Relaxed structures: Zn0.1875Cd0.8125Se/Zn0.1875Mg0.8125Se on Zn0.375Cd0.625Se(001)

Each layer is strained to the substrate's lattice, and an alloy is one quasirandom cell.

Bulk Zn0.1875Mg0.8125Se, strained in its (001) plane (13 Mg, 16 Se and 3 Zn atoms), relaxed in r2SCAN+rVV10:
32
Lattice="8.4004 0 0 0 8.4004 0 0 0 11.591" pbc="T T T"
Mg 4.212 0.018 0.704
Mg 4.18 4.216 0.702
Zn 0.005 8.39 0.738
Mg 8.381 4.182 0.751
Se 2.045 8.398 2.142
Se 6.369 8.398 2.146
Se 2.087 4.198 2.194
Se 6.28 4.198 2.193
Mg 2.057 2.091 3.648
Mg 6.342 2.093 3.649
Mg 2.058 6.306 3.649
Mg 6.341 6.305 3.649
Se 4.201 2.104 5.052
Se 4.201 6.316 5.053
Se 0 2.097 5.186
Se 0 6.295 5.186
Mg 4.205 0.014 6.505
Zn 0.006 4.197 6.533
Mg 4.212 4.213 6.507
Zn 0.002 8.396 6.53
Se 2.044 4.198 7.927
Se 6.372 4.198 7.93
Se 2.044 8.397 7.91
Se 6.361 8.397 7.912
Mg 2.052 2.088 9.392
Mg 6.348 2.088 9.393
Mg 2.052 6.307 9.394
Mg 6.349 6.307 9.395
Se 4.2 2.113 10.812
Se 4.2 6.313 10.814
Se 0 2.03 10.928
Se 0 6.344 10.933

A superlattice of the two layers (20 Cd, 20 Mg, 48 Se and 8 Zn atoms), relaxed in r2SCAN:
96
Lattice="8.4004 0 0 0 8.4004 0 0 0 35.8371" pbc="T T T"
Cd 0 4.2 0.736
Zn -0.001 0 0.77
Cd 4.2 4.198 0.776
Cd 4.2 8.398 0.823
Se 1.963 0 2.248
Se 6.436 0 2.247
Se 2.08 4.2 2.34
Se 6.32 4.2 2.339
Cd 2.015 2.073 3.887
Cd 6.385 2.073 3.887
Cd 2.015 6.327 3.887
Cd 6.386 6.327 3.887
Se 4.2 2.091 5.354
Se 4.2 6.309 5.354
Se 0 2.099 5.603
Se 0 6.301 5.604
Zn 0 0 6.932
Cd 4.2 0 6.936
Zn 0 4.2 6.94
Cd 4.2 4.2 6.931
Se 1.986 0 8.367
Se 6.415 0 8.367
Se 1.982 4.2 8.389
Se 6.418 4.2 8.389
Cd 2.029 2.087 9.974
Cd 6.371 2.087 9.974
Cd 2.029 6.313 9.974
Cd 6.371 6.313 9.974
Se 4.2 2.111 11.468
Se 4.2 6.289 11.467
Se 0 1.993 11.661
Se 0 6.408 11.661
Cd 4.2 0 13.049
Zn 0 0 13.099
Cd 0.001 4.2 13.109
Cd 4.2 4.2 13.078
Se 2.002 0 14.528
Se 6.398 0 14.527
Se 2.108 4.201 14.679
Se 6.293 4.201 14.679
Cd 2.072 2.048 16.196
Cd 6.329 2.048 16.196
Cd 2.072 6.354 16.196
Cd 6.329 6.353 16.196
Se 0 2.026 17.832
Se 4.2 2.081 17.759
Se 4.2 6.324 17.759
Se 0 6.374 17.832
Zn 0 -0.001 19.235
Mg 4.201 0.003 19.227
Mg 4.197 4.203 19.189
Mg 8.398 4.199 19.204
Se 2.037 0 20.634
Se 6.364 0 20.635
Se 2.094 4.2 20.657
Se 6.302 4.2 20.656
Mg 2.065 2.097 22.112
Mg 6.335 2.097 22.112
Mg 2.065 6.304 22.111
Mg 6.335 6.303 22.112
Se 4.199 2.098 23.516
Se 4.199 6.304 23.516
Se -0.001 2.104 23.636
Se -0.001 6.298 23.636
Zn -0.001 0 24.979
Mg 4.2 0.001 24.962
Zn 0 4.201 24.987
Mg 4.2 4.201 24.968
Se 2.044 0 26.361
Se 6.354 0 26.361
Se 2.039 4.2 26.379
Se 6.361 4.2 26.379
Mg 2.059 2.09 27.834
Mg 6.339 2.09 27.835
Mg 2.059 6.31 27.835
Mg 6.34 6.31 27.836
Se 4.199 2.115 29.248
Se 4.199 6.287 29.248
Se -0.001 2.05 29.35
Se -0.001 6.35 29.351
Zn 0 0 30.733
Mg 4.2 0.001 30.69
Mg 4.197 4.201 30.745
Mg 8.398 4.199 30.761
Se 2.053 -0.001 32.11
Se 6.347 -0.001 32.111
Se 2.092 4.199 32.218
Se 6.304 4.199 32.217
Mg 2.07 2.063 33.63
Mg 6.329 2.063 33.63
Mg 2.07 6.336 33.63
Mg 6.329 6.335 33.63
Se 4.2 2.08 35.036
Se 4.199 6.317 35.036
Se -0.001 1.976 35.132
Se -0.001 6.424 35.132
